Relaxed structures from a DFT study of an O vacancy near the interface of amorphous HfO2 on amorphous InGaZnO4

They can include metastable forms and reference structures, such as a clean host or a free molecule. Learned potentials proposed many of the starting structures, and made any amorphous part.

A reaction's end (Ga20H2Hf40In20O159Zn20), relaxed in r2SCAN:
261
Lattice="11 0 0 0 11 0 0 0 26.3517" pbc="T T T"
O 7.879 1.024 0.025
O 6.081 8.367 0.101
In 1.747 9.282 0.263
O 5.188 0.053 0.441
O 4.408 5.679 0.445
Ga 0.88 4.323 0.729
O 3.471 8.243 0.674
In 9.515 2.168 0.903
O 10.364 5.559 0.891
Zn 5.252 1.998 1.002
O 0.256 7.924 1.123
O 7.623 9.779 1.529
Zn 7.003 7.513 1.633
O 7.198 5.434 1.718
In 4.858 9.563 1.836
O 0.758 10.278 1.838
In 1.885 1.034 1.926
In 9.708 9.577 1.869
O 0.762 2.835 1.986
O 1.859 5.36 1.982
Zn 7.292 0.594 2.087
O 3.673 2.145 2.182
In 3.669 6.577 2.231
O 6.668 2.427 2.306
Ga 9.007 5.514 2.276
O 8.833 7.476 2.269
Ga 0.691 6.765 2.504
O 9.292 0.816 2.607
O 9.24 3.653 2.66
O 5.377 7.753 2.795
O 3.211 10.437 2.825
Zn 2.978 3.755 2.93
Zn 6.206 4.196 2.924
O 2.024 7.825 3.144
O 5.853 10.869 3.391
O 4.519 4.891 3.461
O 10.474 5.936 3.649
Ga 1.625 9.609 3.595
Zn 4.231 0.93 3.719
In 0.128 3.846 3.805
Zn 8.167 2.462 3.869
O 10.379 9.298 3.926
O 1.242 0.618 4.077
O 7.686 6.029 4.477
In 9.154 7.629 4.529
In 10.21 0.391 4.595
O 2.016 4.014 4.6
In 5.802 7.228 4.78
Ga 6.85 10.409 4.844
O 6.759 3.317 4.978
O 3.689 6.82 4.994
O 7.324 8.686 4.975
O 8.176 0.73 5.188
O 10.213 2.634 5.198
O 3.739 1.753 5.376
O 2.098 9.447 5.454
In 3.686 4.798 5.587
Ga 7.294 4.851 5.834
Zn 5.427 2.201 6.049
In 2.033 0.646 6.084
Ga 3.033 8.028 6.166
O 5.995 0.127 6.326
O 5.684 5.636 6.338
O 9.961 7.556 6.477
O 10.991 10.773 6.491
O 4.797 8.504 6.732
Zn 0.419 8.841 6.765
Ga 10.64 3.093 6.943
Ga 7.766 1.019 7.065
O 8.386 4.933 7.311
O 0.13 4.806 7.376
O 1.861 7.499 7.471
Ga 4.917 10.181 7.488
O 1.003 1.948 7.626
O 3.298 4.491 7.637
Ga 9.81 6.122 7.576
O 6.468 2.283 7.682
Zn 5.643 7.009 7.744
O 3.187 10.809 7.728
O 9.203 2.197 7.764
O 8.498 10.611 8.011
Zn 1.77 5.652 8.084
In 10.404 0.441 8.44
O 7.282 7.291 8.722
In 7.74 3.579 8.845
O 0.627 9.622 8.868
Zn 2.176 2.331 9.047
O 5.792 10.444 9.07
Ga 2.421 10.047 9.244
Ga 4.248 4.581 9.298
O 4.574 6.497 9.275
O 10.368 6.678 9.321
In 7.639 9.232 9.278
Zn 5.581 1.438 9.428
O 3.996 2.689 9.595
Ga 10.967 8.329 10.031
O 3.693 8.954 9.987
O 6.102 4.518 10.095
O 2.477 5.461 10.145
O 9.249 4.056 10.2
O 2.184 0.492 10.348
O 7.231 2.12 10.283
O 10.059 0.936 10.498
Ga 3.229 7.2 10.544
In 6.388 6.615 10.576
O 9.344 8.97 10.611
O 1.398 2.88 10.825
Ga 9.679 5.734 10.775
O 1.465 7.962 11.075
O 6.53 8.767 11.127
Ga 4.979 9.868 11.07
O 5.179 0.689 11.331
In 8.034 0.593 11.385
In 10.374 2.843 11.439
Zn 0.686 0.29 11.542
In 3.458 1.806 11.591
Ga 1.867 4.472 11.637
O 8.216 6.333 11.691
Zn 6.68 3.345 11.797
O 0.019 5.056 11.881
O 4.595 6.77 11.937
O 3.618 3.903 12.127
In 8.597 8.385 12.523
O 0.226 9.893 12.683
O 4.225 9.465 12.753
Ga 4.488 5.253 12.947
Ga 1.079 8.292 12.94
O 7.511 1.997 12.969
O 10.729 1.621 13.115
O 8.159 10.423 13.075
O 10.461 7.353 13.218
O 2.603 1.021 13.324
O 6.206 4.574 13.311
O 2.097 6.647 13.374
Zn 5.478 8.234 13.42
O 1.343 3.899 13.59
Hf 0.296 5.626 13.946
Zn 7.731 5.841 13.906
O 7.188 7.653 13.855
Zn 10.04 10.814 13.851
Zn 3.257 10.315 14.128
Hf 1.312 2.081 14.425
O 9.474 5.081 14.587
Hf 7.24 0.967 14.667
O 1.82 8.808 14.721
O 4.106 5.423 14.788
H 9.623 8.363 15.065
O 5.505 2.236 15.158
Hf 2.924 7.118 15.248
H 8.906 8.527 15.18
O 4.657 8.149 15.285
O 8.809 10.922 15.435
O 0.548 0.268 15.496
Hf 5.573 4.21 15.472
O 5.899 10.775 15.725
O 8.27 2.37 15.769
O 1.242 5.931 15.798
O 2.733 2.55 15.892
O 7.215 5.223 15.899
O 10.987 2.74 15.962
O 3.189 10.683 16.046
Hf 9.072 4.103 16.299
Hf 9.914 1.082 16.573
Hf 4.387 1.211 16.569
Hf 1.288 9.745 16.675
Hf 5.774 8.973 16.754
O 7.485 8.059 16.95
O 2.434 7.859 17.153
O 10.732 8.132 17.167
O 5.218 4.208 17.39
Hf 1.649 3.303 17.49
O 10.812 4.539 17.495
Hf 0.793 6.529 17.743
O 10.43 10.566 17.843
O 5.061 7.356 17.918
O 5.747 1.425 18.046
O 8.288 4.594 18.064
Hf 6.718 6.048 18.162
Hf 8.996 8.722 18.189
O 9.3 2.05 18.265
O 3.34 2.196 18.293
O 2.165 10.262 18.351
O 5.056 9.884 18.502
O 2.113 5.045 18.597
O 7.949 10.412 18.605
O 0.875 2.057 18.755
Hf 3.541 8.473 19.03
Hf 5.115 3.163 19.182
O 8.099 7.12 19.199
Hf 9.881 3.846 19.331
O 10.612 5.999 19.422
Hf 9.609 0.5 19.627
O 1.622 7.627 19.59
Hf 2.486 0.801 19.725
O 5.82 5.21 19.721
Hf 6.268 0.233 19.767
O 9.972 8.738 20.003
O 6.772 2.422 20.144
O 4.483 1.231 20.383
Hf 1.439 5.669 20.521
O 0.423 0.123 20.606
O 8.654 4.744 20.594
O 2.942 9.87 20.602
O 4.229 7.544 20.656
O 9.629 2.245 20.767
O 4.061 3.81 20.808
O 0.449 3.987 20.806
O 8.102 0.168 20.946
Hf 9.267 6.677 20.959
Hf 0.724 9.083 21.082
O 2.21 1.931 21.424
O 5.962 9.897 21.429
Hf 4.699 5.673 21.63
Hf 7.524 3.449 21.705
O 0.211 6.96 21.784
O 7.874 7.809 21.846
Hf 0.324 2.186 21.921
O 2.589 5.926 22.087
Hf 4.088 2.294 22.344
O 6.547 5.141 22.29
Hf 4.156 9.18 22.271
Hf 7.876 9.753 22.4
O 2.063 8.668 22.599
O 10.107 9.49 22.552
O 4.009 0.171 22.834
O 6.131 2.363 22.84
O 9 5.692 22.894
O 5.1 7.346 23.078
O 4.174 4.248 23.234
O 8.671 2.897 23.278
O 0.594 0.771 23.458
O 0.38 3.358 23.537
Hf 1.525 6.969 23.542
Hf 7.26 6.694 23.567
O 8.528 0.059 23.99
O 7.263 8.725 24.115
O 3.239 2.065 24.283
Hf 9.678 4.402 24.38
Hf 10.389 10.376 24.397
O 6.121 0.265 24.537
O 3.96 9.218 24.498
Hf 7.252 1.995 24.605
O 0.093 5.988 24.645
O 2.959 6.317 24.742
Hf 4.117 0.2 24.872
O 5.897 5.8 24.88
O 0.62 8.584 24.9
Hf 1.194 2.021 25.023
Hf 4.016 4.326 25.207
O 8.472 6.296 25.291
Hf 4.603 7.389 25.345
O 8.23 3.581 25.647
O 5.56 2.99 25.685
Hf 7.268 10.004 25.793
O 10.779 0.767 25.912
O 10.743 3.313 25.931
Hf 10.142 7.236 25.921
O 9.302 9.216 25.914
O 2.261 3.66 26.002
O 2.377 0.353 26.102
Zn 6.918 4.892 26.261

A reaction's end (Ga20H2Hf40In20O159Zn20), relaxed in r2SCAN:
261
Lattice="11 0 0 0 11 0 0 0 26.3517" pbc="T T T"
O 7.861 1.026 0.059
O 6.047 8.382 0.127
In 1.723 9.294 0.236
O 4.397 5.683 0.45
O 5.176 0.068 0.464
Ga 0.886 4.32 0.718
O 3.437 8.245 0.674
In 9.52 2.15 0.877
O 10.392 5.585 0.906
Zn 5.236 2.005 0.99
O 0.21 7.953 1.122
O 7.634 9.765 1.54
Zn 6.982 7.487 1.607
O 7.188 5.415 1.697
In 4.841 9.55 1.821
In 1.89 1.03 1.906
In 9.702 9.552 1.856
O 0.749 10.284 1.853
O 0.773 2.835 1.994
O 1.852 5.353 1.99
Zn 7.267 0.585 2.067
O 3.666 2.143 2.198
Ga 9 5.503 2.247
In 3.645 6.586 2.208
O 8.791 7.447 2.314
O 6.621 2.414 2.354
Ga 0.655 6.755 2.472
O 9.257 0.857 2.644
O 9.231 3.654 2.645
O 5.362 7.737 2.797
O 3.206 10.434 2.837
Zn 2.953 3.759 2.909
Zn 6.181 4.202 2.891
O 1.985 7.814 3.138
O 5.85 10.85 3.402
O 4.507 4.875 3.48
Ga 1.618 9.605 3.579
Zn 4.236 0.929 3.713
O 10.466 5.925 3.653
Zn 8.142 2.446 3.836
In 0.109 3.839 3.79
O 10.334 9.296 3.93
O 1.23 0.619 4.095
O 7.67 5.991 4.537
In 9.129 7.606 4.521
In 10.196 0.384 4.589
O 1.997 3.991 4.599
In 5.793 7.185 4.766
Ga 6.841 10.381 4.85
O 6.78 3.268 5.032
O 3.679 6.822 4.97
O 7.296 8.653 5.002
O 8.173 0.682 5.229
O 10.202 2.639 5.201
O 3.746 1.731 5.392
O 2.068 9.437 5.443
In 3.647 4.807 5.564
Ga 7.27 4.809 5.889
In 2.024 0.632 6.088
Zn 5.435 2.165 6.063
Ga 3.004 8.017 6.141
O 5.979 0.094 6.337
O 5.646 5.599 6.333
O 9.922 7.534 6.477
O 10.965 10.758 6.498
O 4.762 8.474 6.732
Zn 0.394 8.817 6.767
Ga 10.637 3.071 6.941
Ga 7.742 0.991 7.083
O 0.079 4.782 7.432
O 8.345 4.904 7.391
O 1.821 7.454 7.416
Ga 4.88 10.149 7.482
O 1.002 1.94 7.609
O 3.277 4.514 7.592
Ga 9.767 6.113 7.584
O 6.466 2.261 7.704
Zn 5.572 6.964 7.736
O 3.147 10.744 7.712
O 9.194 2.183 7.766
Zn 1.74 5.633 8.103
O 8.462 10.609 8.071
In 10.404 0.412 8.443
O 7.214 7.269 8.695
O 0.599 9.56 8.838
In 7.804 3.485 8.924
O 5.753 10.421 9.057
Zn 2.024 2.306 9.161
Ga 4.202 4.554 9.27
O 4.52 6.457 9.27
O 10.271 6.694 9.325
In 7.577 9.195 9.255
Ga 2.378 10.022 9.259
Zn 5.505 1.414 9.431
O 3.936 2.696 9.548
O 6.105 4.492 10.019
O 3.643 8.923 9.999
O 2.396 5.427 10.113
Ga 10.909 8.354 10.069
O 2.146 0.491 10.29
O 7.173 1.989 10.281
O 10.089 0.945 10.411
Ga 3.162 7.162 10.549
O 9.041 3.987 10.574
In 6.337 6.607 10.57
O 9.284 9.042 10.604
Ga 9.637 5.712 10.769
O 1.347 2.788 10.944
O 1.395 7.925 11.084
O 6.507 8.782 11.084
Ga 4.946 9.866 11.073
O 5.062 0.697 11.296
In 8.306 0.679 11.362
Zn 0.643 0.629 11.563
In 3.391 1.864 11.564
Ga 1.711 4.439 11.636
O 8.199 6.447 11.634
Zn 6.736 3.362 11.708
O 0 5.24 11.913
O 4.549 6.767 11.888
O 3.503 3.945 12.134
In 9.853 3.259 12.449
In 8.598 8.472 12.552
O 0.255 9.958 12.558
O 4.277 9.445 12.76
O 7.927 2.205 12.887
Ga 4.444 5.259 12.909
Ga 1.071 8.348 12.968
O 8.05 10.528 13.021
O 10.782 1.589 13.189
O 6.182 4.57 13.152
O 2.649 1.045 13.318
O 2.031 6.695 13.428
O 10.402 7.505 13.427
Zn 5.546 8.285 13.489
O 1.192 3.949 13.596
Zn 7.761 5.809 13.713
O 7.243 7.647 13.847
O 9.405 4.629 14.021
Zn 10.283 10.747 13.957
Hf 0.241 5.742 14.111
Zn 3.342 10.366 14.113
Hf 1.441 2.148 14.464
Hf 7.417 0.984 14.62
O 4.216 5.512 14.745
O 1.93 8.903 14.673
O 5.668 2.284 15.041
Hf 2.99 7.17 15.268
O 4.734 8.224 15.312
Hf 5.673 4.26 15.406
O 8.975 10.918 15.378
O 0.679 0.353 15.491
O 8.436 2.393 15.726
O 7.356 5.236 15.693
O 6.104 10.844 15.71
O 2.873 2.679 15.836
O 1.466 5.844 15.845
H 10.145 5.981 15.758
O 0.1 2.81 15.943
O 3.369 10.79 16.015
Hf 9.164 4.258 16.214
Hf 4.531 1.316 16.511
Hf 10.013 1.163 16.582
Hf 1.411 9.799 16.642
Hf 5.868 9.037 16.779
O 7.543 8.059 16.904
O 10.931 8.386 16.918
O 2.506 7.937 17.118
O 5.332 4.182 17.312
Hf 1.734 3.388 17.471
O 10.828 4.468 17.558
Hf 0.536 6.545 17.593
H 9.642 6.751 17.598
O 10.46 10.616 17.833
O 5.127 7.385 17.901
O 5.831 1.433 18.032
O 8.27 4.563 17.979
Hf 9.134 8.67 18.051
O 3.433 2.258 18.245
Hf 6.775 6.108 18.199
O 9.33 2.012 18.286
O 2.267 10.3 18.331
O 5.097 9.884 18.523
O 2.099 5.117 18.558
O 7.958 10.351 18.582
O 0.983 2.053 18.675
Hf 3.55 8.475 18.985
Hf 5.186 3.176 19.157
Hf 9.863 3.817 19.32
O 8.045 7.181 19.272
O 10.612 5.963 19.472
Hf 9.61 0.434 19.608
O 1.605 7.685 19.566
Hf 6.306 0.197 19.739
Hf 2.537 0.838 19.668
O 5.816 5.227 19.693
O 10.026 8.745 19.922
O 6.808 2.439 20.159
O 4.521 1.235 20.355
Hf 1.425 5.684 20.422
O 0.448 0.129 20.584
O 8.627 4.749 20.559
O 4.224 7.536 20.635
O 2.948 9.867 20.591
O 9.646 2.214 20.758
O 4.109 3.797 20.787
O 0.477 3.956 20.769
O 8.095 0.141 20.939
Hf 9.26 6.686 20.93
Hf 0.783 9.074 21.011
O 2.243 1.921 21.405
O 5.961 9.883 21.43
Hf 4.682 5.676 21.595
Hf 7.535 3.471 21.711
O 0.196 7.004 21.774
Hf 0.347 2.171 21.874
O 7.892 7.812 21.888
O 2.569 5.909 22.036
Hf 4.156 9.18 22.241
Hf 4.104 2.29 22.316
O 6.528 5.155 22.28
Hf 7.865 9.756 22.407
O 10.053 9.522 22.545
O 2.071 8.666 22.593
O 4.018 0.175 22.829
O 6.144 2.372 22.864
O 8.98 5.646 22.88
O 5.082 7.347 23.075
O 4.16 4.244 23.216
O 8.687 2.872 23.268
O 0.607 0.76 23.456
O 0.379 3.338 23.524
Hf 1.528 6.95 23.472
Hf 7.251 6.688 23.558
O 8.503 0.08 24.019
O 7.229 8.726 24.136
O 3.247 2.07 24.286
Hf 9.69 4.386 24.345
Hf 10.387 10.376 24.359
O 3.946 9.223 24.505
O 6.109 0.27 24.561
Hf 7.28 1.972 24.582
O 0.099 5.983 24.619
O 2.957 6.309 24.726
Hf 4.111 0.201 24.858
O 5.887 5.807 24.882
O 0.606 8.595 24.883
Hf 1.191 2.027 25.001
Hf 4.005 4.329 25.181
O 8.477 6.311 25.284
Hf 4.585 7.392 25.318
O 8.244 3.57 25.631
O 5.571 3.031 25.715
Hf 7.264 9.996 25.794
O 10.773 0.78 25.912
O 10.749 3.326 25.933
Hf 10.148 7.239 25.876
O 9.294 9.218 25.907
O 2.267 3.653 26.008
O 2.372 0.353 26.114
Zn 6.876 4.827 26.241

A reaction's end (Ga20H2Hf40In20O159Zn20), relaxed in r2SCAN:
261
Lattice="11 0 0 0 11 0 0 0 26.3517" pbc="T T T"
O 7.875 1.045 0.018
O 6.075 8.388 0.093
In 1.744 9.301 0.251
O 5.185 0.074 0.431
O 4.402 5.697 0.436
Ga 0.873 4.341 0.716
O 3.467 8.261 0.664
In 9.514 2.184 0.893
O 10.36 5.576 0.877
Zn 5.25 2.017 0.993
O 0.252 7.942 1.113
O 7.62 9.799 1.52
Zn 6.997 7.526 1.619
O 7.192 5.449 1.705
In 4.856 9.581 1.825
O 0.755 10.296 1.827
In 1.881 1.053 1.913
In 9.704 9.596 1.857
O 0.755 2.852 1.973
O 1.854 5.378 1.97
Zn 7.29 0.613 2.08
O 3.668 2.163 2.171
In 3.664 6.597 2.222
O 6.662 2.443 2.302
Ga 9.002 5.529 2.26
O 8.827 7.491 2.255
Ga 0.686 6.782 2.492
O 9.29 0.834 2.599
O 9.235 3.669 2.647
O 5.373 7.77 2.784
O 3.208 10.457 2.812
Zn 2.973 3.775 2.912
Zn 6.206 4.213 2.919
O 2.019 7.843 3.132
O 5.848 10.886 3.382
O 4.515 4.905 3.451
O 10.469 5.951 3.634
Ga 1.623 9.629 3.581
Zn 4.227 0.949 3.707
In 0.122 3.861 3.793
Zn 8.167 2.478 3.866
O 10.374 9.314 3.913
O 1.238 0.637 4.067
O 7.681 6.04 4.467
In 9.148 7.644 4.51
In 10.207 0.403 4.587
O 2.012 4.029 4.584
In 5.798 7.242 4.769
Ga 6.846 10.423 4.833
O 6.755 3.33 4.974
O 3.685 6.838 4.975
O 7.32 8.699 4.958
O 8.173 0.74 5.18
O 10.201 2.65 5.183
O 3.739 1.769 5.368
O 2.1 9.467 5.437
In 3.68 4.817 5.568
Ga 7.287 4.866 5.828
Zn 5.427 2.208 6.046
In 2.033 0.658 6.074
Ga 3.029 8.045 6.148
O 5.993 0.136 6.318
O 5.679 5.655 6.328
O 9.958 7.568 6.453
O 10.991 10.784 6.484
O 4.793 8.516 6.715
Zn 0.412 8.853 6.756
Ga 10.631 3.104 6.929
Ga 7.764 1.021 7.06
O 0.127 4.818 7.348
O 8.381 4.942 7.304
O 1.853 7.514 7.447
Ga 9.807 6.134 7.55
Ga 4.916 10.188 7.481
O 0.998 1.962 7.607
O 3.295 4.511 7.612
O 6.468 2.285 7.678
Zn 5.646 7.03 7.734
O 3.185 10.816 7.719
O 9.198 2.205 7.755
O 8.501 10.613 8.001
Zn 1.764 5.669 8.068
In 10.402 0.454 8.436
O 7.282 7.316 8.714
In 7.737 3.584 8.843
O 0.624 9.63 8.867
Zn 2.159 2.358 9.033
O 5.785 10.446 9.066
Ga 2.417 10.069 9.239
Ga 4.248 4.6 9.271
O 4.566 6.523 9.259
O 10.367 6.691 9.288
In 7.646 9.252 9.298
Zn 5.571 1.445 9.419
O 3.984 2.706 9.57
O 6.097 4.535 10.048
Ga 10.968 8.333 10.028
O 3.67 8.976 10.009
O 2.47 5.48 10.107
O 9.268 4.051 10.185
O 2.161 0.515 10.333
O 7.22 2.131 10.288
O 10.05 0.946 10.495
Ga 3.22 7.212 10.539
In 6.382 6.624 10.56
O 9.348 8.95 10.635
Ga 9.682 5.738 10.733
O 1.368 2.905 10.803
O 1.442 7.948 11.091
O 6.528 8.764 11.135
Ga 4.983 9.875 11.077
O 5.155 0.705 11.31
In 8.026 0.574 11.377
Zn 0.669 0.293 11.534
In 10.358 2.849 11.462
In 3.437 1.824 11.568
Ga 1.851 4.499 11.599
O 8.225 6.327 11.668
Zn 6.654 3.305 11.793
O 0.037 5.131 11.855
O 4.588 6.776 11.921
O 3.596 3.92 12.084
In 8.611 8.383 12.557
O 0.225 9.889 12.673
O 4.288 9.471 12.776
Ga 4.463 5.258 12.923
O 7.525 1.976 12.969
Ga 1.06 8.287 12.964
O 10.747 1.61 13.111
O 8.159 10.42 13.098
O 2.622 1.026 13.316
O 6.169 4.544 13.255
O 2.088 6.648 13.364
O 10.428 7.397 13.379
Zn 5.531 8.222 13.431
O 1.345 3.898 13.557
Zn 7.758 5.752 13.758
Hf 0.278 5.611 13.935
O 7.229 7.588 13.867
Zn 10.061 10.802 13.861
Zn 3.285 10.324 14.117
Hf 1.334 2.093 14.412
O 9.475 4.857 14.383
Hf 7.283 0.936 14.668
O 1.851 8.825 14.708
O 4.102 5.425 14.766
O 5.536 2.238 15.156
Hf 2.929 7.122 15.23
O 4.673 8.137 15.28
Hf 5.574 4.21 15.448
O 0.576 0.281 15.495
O 8.857 10.874 15.452
O 5.922 10.785 15.722
O 8.317 2.338 15.769
O 7.248 5.17 15.78
O 1.222 5.949 15.782
O 2.759 2.573 15.877
O 0.025 2.75 15.959
O 3.225 10.688 16.037
H 9.582 6.627 16.096
H 8.838 6.7 16.103
Hf 9.075 4.116 16.235
Hf 9.941 1.095 16.574
Hf 4.404 1.224 16.558
Hf 5.775 8.989 16.744
Hf 1.31 9.756 16.661
O 7.51 8.137 16.915
O 2.455 7.861 17.143
O 10.78 8.215 17.15
O 5.269 4.252 17.385
Hf 1.65 3.321 17.471
O 10.805 4.558 17.472
Hf 0.792 6.557 17.727
O 5.083 7.372 17.924
O 10.431 10.601 17.867
O 5.754 1.443 18.042
O 8.268 4.609 18.011
Hf 6.701 6.05 18.195
Hf 9.009 8.776 18.167
O 9.31 2.076 18.258
O 3.353 2.226 18.279
O 2.181 10.281 18.34
O 5.063 9.9 18.501
O 2.106 5.076 18.575
O 7.954 10.447 18.614
O 0.893 2.064 18.733
Hf 3.544 8.494 19.025
Hf 5.117 3.178 19.17
O 8.098 7.158 19.171
Hf 9.856 3.884 19.295
O 10.604 6.032 19.393
Hf 9.6 0.54 19.629
O 1.62 7.652 19.578
Hf 2.485 0.826 19.71
O 5.817 5.235 19.739
Hf 6.267 0.251 19.765
O 9.972 8.751 19.995
O 6.771 2.45 20.138
O 4.482 1.252 20.373
Hf 1.43 5.696 20.504
O 0.417 0.152 20.602
O 8.627 4.785 20.554
O 2.936 9.891 20.595
O 4.222 7.563 20.653
O 9.615 2.29 20.76
O 4.063 3.828 20.797
O 0.438 4.014 20.772
Hf 9.262 6.712 20.933
O 8.095 0.198 20.954
Hf 0.721 9.109 21.07
O 2.208 1.958 21.412
O 5.957 9.914 21.424
Hf 4.69 5.69 21.636
Hf 7.535 3.475 21.696
O 0.205 6.98 21.767
O 7.869 7.829 21.837
Hf 0.32 2.222 21.904
O 2.578 5.938 22.075
Hf 4.088 2.314 22.333
O 6.541 5.158 22.29
Hf 4.15 9.2 22.264
Hf 7.871 9.773 22.395
O 10.101 9.511 22.544
O 2.057 8.687 22.59
O 4.004 0.193 22.825
O 6.133 2.388 22.829
O 8.995 5.697 22.87
O 5.093 7.365 23.073
O 4.167 4.269 23.226
O 8.676 2.911 23.271
O 0.583 0.799 23.444
O 0.383 3.388 23.522
Hf 1.519 6.986 23.528
Hf 7.259 6.709 23.556
O 8.523 0.079 23.986
O 7.258 8.743 24.108
O 3.238 2.087 24.275
Hf 9.672 4.426 24.369
Hf 10.387 10.399 24.385
O 6.117 0.287 24.527
O 3.956 9.24 24.488
Hf 7.254 2.013 24.592
O 0.089 6.011 24.632
O 2.955 6.338 24.73
Hf 4.113 0.221 24.863
O 5.895 5.823 24.874
O 0.615 8.605 24.889
Hf 1.189 2.042 25.008
Hf 4.009 4.345 25.199
O 8.474 6.314 25.271
Hf 4.599 7.409 25.334
O 8.225 3.602 25.634
O 5.558 3.017 25.681
Hf 7.264 10.025 25.784
O 10.778 0.787 25.903
O 10.738 3.331 25.916
Hf 10.139 7.258 25.909
O 9.298 9.237 25.905
O 2.255 3.679 25.992
O 2.373 0.373 26.091
Zn 6.899 4.894 26.253
